Relaxed structures: CdPtSi

In CdPtSi, a fraction x of the Si atoms was replaced by Ge. Every composition used one cell of 12 atoms with 4 of these sites, and the atoms and the lattice relaxed.

Cd4Pt4Si3Ge (Pm), relaxed in PBEsol (GPAW):
{"group": "Pm", "cell": {"a": 6.636, "b": 3.809, "c": 7.962, "beta": 90.28}, "sites": [["Cd", "1a", 0.0284, 0, 0.8429], ["Cd", "1a", 0.5316, 0, 0.656], ["Cd", "1b", 0.4708, 0.5, 0.3445], ["Cd", "1b", 0.9748, 0.5, 0.1531], ["Ge", "1b", 0.8474, 0.5, 0.5621], ["Pt", "1a", 0.2888, 0, 0.1356], ["Pt", "1a", 0.7911, 0, 0.3504], ["Pt", "1b", 0.22, 0.5, 0.6379], ["Pt", "1b", 0.7036, 0.5, 0.874], ["Si", "1a", 0.1517, 0, 0.4409], ["Si", "1a", 0.646, 0, 0.0612], ["Si", "1b", 0.3457, 0.5, 0.9414]]}

Cd2Pt2SiGe (Pmc21), relaxed in PBEsol (GPAW):
{"group": "Pmc2_1", "cell": {"a": 3.805, "b": 8.05, "c": 6.667}, "sites": [["Cd", "2a", 0, 0.0908, 0.4697], ["Cd", "2b", 0.5, 0.4043, 0.5249], ["Ge", "2b", 0.5, 0.1875, 0.158], ["Pt", "2a", 0, 0.3981, 0.2097], ["Pt", "2b", 0.5, 0.1259, 0.786], ["Si", "2a", 0, 0.3126, 0.8516]]}

Cd4Pt4SiGe3 (Pm), relaxed in PBEsol (GPAW):
{"group": "Pm", "cell": {"a": 6.681, "b": 3.821, "c": 8.108, "beta": 90.01}, "sites": [["Cd", "1a", 0.4712, 0, 0.6576], ["Cd", "1a", 0.9668, 0, 0.8409], ["Cd", "1b", 0.0316, 0.5, 0.1547], ["Cd", "1b", 0.5257, 0.5, 0.343], ["Ge", "1a", 0.3503, 0, 0.0633], ["Ge", "1b", 0.1534, 0.5, 0.5631], ["Ge", "1b", 0.6581, 0.5, 0.9399], ["Pt", "1a", 0.2046, 0, 0.3629], ["Pt", "1a", 0.723, 0, 0.1512], ["Pt", "1b", 0.2844, 0.5, 0.8601], ["Pt", "1b", 0.7833, 0.5, 0.6236], ["Si", "1a", 0.8475, 0, 0.4397]]}

CdPtGe (Pnma), relaxed in PBEsol (GPAW):
{"group": "Pnma", "cell": {"a": 6.705, "b": 3.818, "c": 8.182}, "sites": [["Cd", "4c", 0.0307, 0.75, 0.1577], ["Ge", "4c", 0.1545, 0.75, 0.563], ["Pt", "4c", 0.217, 0.25, 0.362]]}
